Relaxed surfaces of Ti2Nb2C3 (R-3m)

Miller indices refer to the conventional cell with roughly a = 3.1 Å, c = 29.6 Å. A slab's termination, or an adsorbate's site, needn't be the most stable one. Unless it was free, the lattice is the bulk crystal's, which may come from another functional.

A (0001) slab (3 C, 2 Nb and 2 Ti atoms), relaxed in r2SCAN:
7
Lattice="3.1128 0 0 -1.5564 2.6958 0 0 0 22.1758" pbc="T T F"
Nb 0 0 7.452
C 0 1.797 8.554
Ti 1.556 0.899 9.901
C 0 0 11.088
Ti 0 1.797 12.274
C 1.556 0.899 13.622
Nb 0 0 14.723

A (0001) slab with CO added as an adsorbate (10 C, 6 Nb, 1 O and 6 Ti atoms), relaxed in r2SCAN with the first 12 atoms held:
23
Lattice="0 5.3916 0 -4.6692 2.6958 0 0 0 22.1758" pbc="T T F"
Nb 0 0 6.202
Nb -1.556 2.696 6.202
Nb -3.113 5.392 6.202
C -3.113 1.797 7.304
C 0 1.797 7.304
C -1.556 4.493 7.304
Ti -1.556 0.899 8.651
Ti -3.113 3.594 8.651
Ti 0 3.594 8.651
C 0 0 9.838
C -1.556 2.696 9.838
C -3.113 5.392 9.838
Ti -0.001 1.8 11.04
Ti -1.55 4.497 11.009
Ti -3.111 7.186 11.04
C -3.092 3.606 12.369
C -0.03 3.593 12.351
C -1.572 6.264 12.351
Nb -1.585 2.735 13.529
Nb -3.093 5.347 13.529
Nb -0.111 5.327 13.56
C -1.412 4.577 14.9
O -2.471 3.965 15.309

A (0001) slab with CO added as an adsorbate (10 C, 6 Nb, 1 O and 6 Ti atoms), relaxed in r2SCAN with the first 12 atoms held:
23
Lattice="0 5.3916 0 -4.6692 2.6958 0 0 0 22.1758" pbc="T T F"
Nb 0 0 6.202
Nb -1.556 2.696 6.202
Nb -3.113 5.392 6.202
C -3.113 1.797 7.304
C 0 1.797 7.304
C -1.556 4.493 7.304
Ti -1.556 0.899 8.651
Ti -3.113 3.594 8.651
Ti 0 3.594 8.651
C 0 0 9.838
C -1.556 2.696 9.838
C -3.113 5.392 9.838
Ti -3.12 1.801 11.034
Ti -4.657 4.497 11.038
Ti -1.554 4.48 11.038
C -1.574 0.909 12.316
C -3.097 3.611 12.364
C -0.006 3.573 12.364
Nb -0.016 0.009 13.514
Nb -1.565 2.677 13.512
Nb -3.101 5.409 13.512
C -1.253 0.724 14.973
O -2.312 1.335 15.297
